HfMo2N (Cmmm)

HfMo2N was derived from HfTi2N (Cmmm; itself a constructed crystal) by replacing Ti by Mo.

How was it computed?
The geometry is from r2SCAN (our DFT code, 500 eV cutoff) under symmetry constraints. Values from the hybrid HSE06 (our DFT code) follow a separate relaxation.

Computing times, on virtual CPUs of a shared AMD EPYC server
Method | k-points | One run
r2SCAN (our DFT code) | 10×10×13 | 64 s on 1 CPU
MS2 (VASP) | 10×10×13 | not given
r2SCAN-L (VASP) | 10×10×13 | not given
HSE03 (our DFT code) | 8×8×11 | 49 s on 4 CPUs
HSE06 (our DFT code) | 8×8×11 | 48 s on 4 CPUs
PBEsol+DMFT (w2dynamics) | 14×12×12 | not given
One run is the wall time to compute the 4-atom cell from scratch, at fixed geometry with those k-points, plus any analysis of its bands, orbitals and charges, which differs between methods. DMFT's k-points and times are for primitive cells, which can have fewer atoms, and one run covers its bands and all the iterations of its loop.

A machine-learned potential finds that this structure, once disturbed, distorts and gains at least 9 meV per atom. The plasma energy is the unscreened one, from the bands' slopes on the Fermi surface, which was sampled on a fine grid of its own, and not on the k-mesh. It is not the plasmon's energy, which is shifted by transitions between bands. Among metals that have been measured, Drude fits to optical data mostly come within 10% of such values for simple and noble metals. They are up to about 40% lower for transition metals and their compounds, and lower still for strongly correlated ones. The mean over directions is a root mean square. Spin-orbit coupling can matter with Hf: in tests on metals with 5d elements, it lowered the plasma energy by 5% typically and 17% at most. The product ρλ of resistivity and mean free path follows from the Fermi surface alone, which was sampled on a fine grid of its own, and not on the k-mesh. It assumes one mean free path λ for all electrons, and gives neither ρ nor λ by itself. The smaller it is, the less resistivity a thin film's or wire's surfaces add. As a guide to real films it is rough: among metals that have been measured, fits to resistivity against thickness match it for some, and are larger for most, at times tenfold. The mean over directions is a harmonic one. Spin-orbit coupling can matter with Hf: in tests on W and Pt, it raised ρλ by 10 to 25%. HSE06 tends to make a metal's bands too wide and its moments too large, so a GGA is often nearer to measurement.

Where are the atoms?
Orthorhombic, Cmmm (No. 65), with a = 4.498 Å, b = 8.276 Å, c = 3.121 Å
N 2b (0, 1/2, 0)
Mo 4j (0, 0.329, 1/2)
Hf 2a (0, 0, 0)

What does the calculation predict?
Formation energy (eV/atom): r2SCAN gives −0.486, HSE06 gives −0.418
Volume per atom (Å³): r2SCAN gives 14.52, HSE06 gives 14.39
Drude plasma energy (mean over directions), in eV: r2SCAN gives 5.17
Resistivity times mean free path, ρλ (mean over directions), in 10⁻¹⁶ Ω m²: r2SCAN gives 8.86

It has no band gap in r2SCAN, and the states at the Fermi level are mainly Mo d and Hf d. It has none in HSE03 or HSE06 either. Local-orbital LDA in the program SIESTA disagrees on the formation energy, giving −0.765 eV/atom. Dynamical mean-field theory (PBEsol+DMFT in w2dynamics; U = 3.7 eV and J = 0.53 eV on Mo d; a static U of 6 eV on N p) describes the paramagnet at 600 K. Such results depend on U and J, and some true Mott insulators stay metals. The paramagnet is a Fermi liquid. It has a mass enhancement of 1.1 and no large unscreened d moment.

What is known of its stability?
At 0 K, PBEsol in our DFT code finds it unstable against strain, though the hybrid HSE03 in our DFT code finds no imaginary vibration at the zone centre.